Relaxed point defects in BaO (Fm-3m)

Each is one defect in a periodic cell, named by the atoms that it adds and removes. Nearby atoms may have rearranged, and its site needn't be the most stable one. Unless it was free, the lattice is the bulk crystal's, which may come from another functional.

One interstitial He atom (Ba27HeO27), relaxed in r2SCAN with the lattice free:
55
Lattice="8.3297 0 -8.3297 -8.3297 -8.3297 0 0 8.3297 -8.3297" pbc="T T T"
O -0.033 0.021 -13.917
Ba 2.757 0.015 -13.907
O 2.753 2.787 -13.901
Ba 5.53 2.787 -13.901
O 5.53 5.565 -13.901
Ba 8.303 5.56 -13.907
O 2.807 5.511 -11.177
O -0.008 -2.751 -11.109
Ba 2.75 -2.762 -11.121
O -2.816 0.021 -11.134
Ba -0.019 0.008 -11.121
O 2.739 -0.004 -11.109
Ba 5.536 0.015 -11.128
O -0.033 2.804 -11.134
Ba 2.757 2.794 -11.128
O 5.53 2.787 -11.123
Ba 8.303 2.781 -11.128
Ba 5.524 5.56 -11.128
He 1.365 6.952 -9.736
Ba -0.019 -2.762 -8.351
O 2.739 -2.751 -8.362
O -0.008 -0.004 -8.362
Ba 2.75 0.007 -8.351
Ba -0.069 -8.273 -8.302
O -0.033 -5.559 -8.338
Ba 2.757 -5.548 -8.344
Ba -5.53 -2.812 -8.302
O -2.816 -2.775 -8.338
Ba 5.536 -2.769 -8.344
Ba -2.806 0.015 -8.344
O 5.547 0.021 -8.338
O -5.523 0.064 -8.294
O -2.799 2.787 -8.348
Ba -0.027 2.794 -8.344
O 2.763 2.804 -8.338
Ba 5.53 2.787 -8.349
O -0.076 5.511 -8.294
O -2.799 -5.542 -5.571
Ba -0.021 -5.542 -5.571
O -5.566 -2.775 -5.588
Ba -2.799 -2.764 -5.571
O -0.033 -2.775 -5.554
Ba 2.757 -2.769 -5.565
O -2.799 0.01 -5.571
Ba -0.027 0.015 -5.565
O 2.763 0.021 -5.554
Ba 5.53 0.009 -5.571
O -0.022 2.787 -5.571
Ba 2.752 2.787 -5.571
Ba -5.53 -8.273 -2.84
O -5.566 -5.559 -2.804
Ba -2.799 -5.542 -2.793
O -2.783 -2.775 -2.804
Ba -0.069 -2.812 -2.84
O -0.076 0.064 -2.848
